Crystal record: FrAgSnCl2F4 (C2)

FrAgSnCl2F4 was built from FrAgTiF6 (P312; itself a constructed crystal) by replacing Ti by Sn, then replacing 33.3% of the F by Cl in an ordered pattern.

The DFT code relaxed the cell in HSE06, with the DFT code's soft PAW datasets, plane waves to 480 eV, Gaussian smearing of 0.02 eV, and energies, forces and stresses corrected to twice the k-points along each axis by r2SCAN's change. A copy was also relaxed with r2SCAN and r2SCAN+SOC.

Computing times, on virtual CPUs of a shared AMD EPYC server
Method | k-points | One run
HSE06 | 3×3×3 | 65 s on 2 CPUs
r2SCAN | 5×5×4 | 1.9 min on 1 CPU
r2SCAN+SOC | 5×5×4 | 2.3 min on 2 CPUs
HISS | 3×3×3 | 2.3 min on 1 CPU
One run is the wall time to compute the 9-atom cell from scratch, at fixed geometry with those k-points, plus any analysis of its bands, orbitals and charges, which differs between methods. Semilocal runs correct the energies, forces and stresses of HSE06 and HISS for a coarse k-mesh, and a single run's time leaves them out.

The HSE06 k-mesh is coarse, which can put its gap about 0.05 eV off.

The crystal is monoclinic (C2). Its primitive cell in extended XYZ format, in Å:
9
Lattice="6.3024 -0.2144 -0.2735 -3.3369 5.7797 0.5471 -0.2846 0.493 6.7742" pbc="T T T"
F 2.221 0.454 4.412
F 4.595 1.958 4.386
F 3.709 3.493 2.388
F 1.219 2.19 2.362
Cl 1.903 3.486 5.057
Cl 3.686 0.398 1.717
Sn 2.889 1.997 3.387
Ag -0.267 4.027 3.661
Fr 0.407 0.235 0

At 0 K, PBEsol in a DFT program finds no imaginary vibration at the zone centre, though the machine-learned potential PET-MAD-S 1.6+D3(BJ) finds a vibration that is very soft or unstable. Its HSE06 energy of mixing from FrAgSnF6 and FrAgSnCl6 in the P312 structure is −13 meV/atom.

Property | HSE06 | r2SCAN | r2SCAN+SOC
Band gap (eV) | 4.37 | 3.06 | 3.01
Formation energy (eV/atom) | −2.027 | −2.125 | −2.120
Volume per atom (Å³) | 26.69 | 25.72 | 25.67
Bulk modulus (GPa) | 14 | 17 | n/a
Harmonic-mean electron mass (m_e) | 0.576 | 0.609 | 0.607

In HSE06 the gap is direct.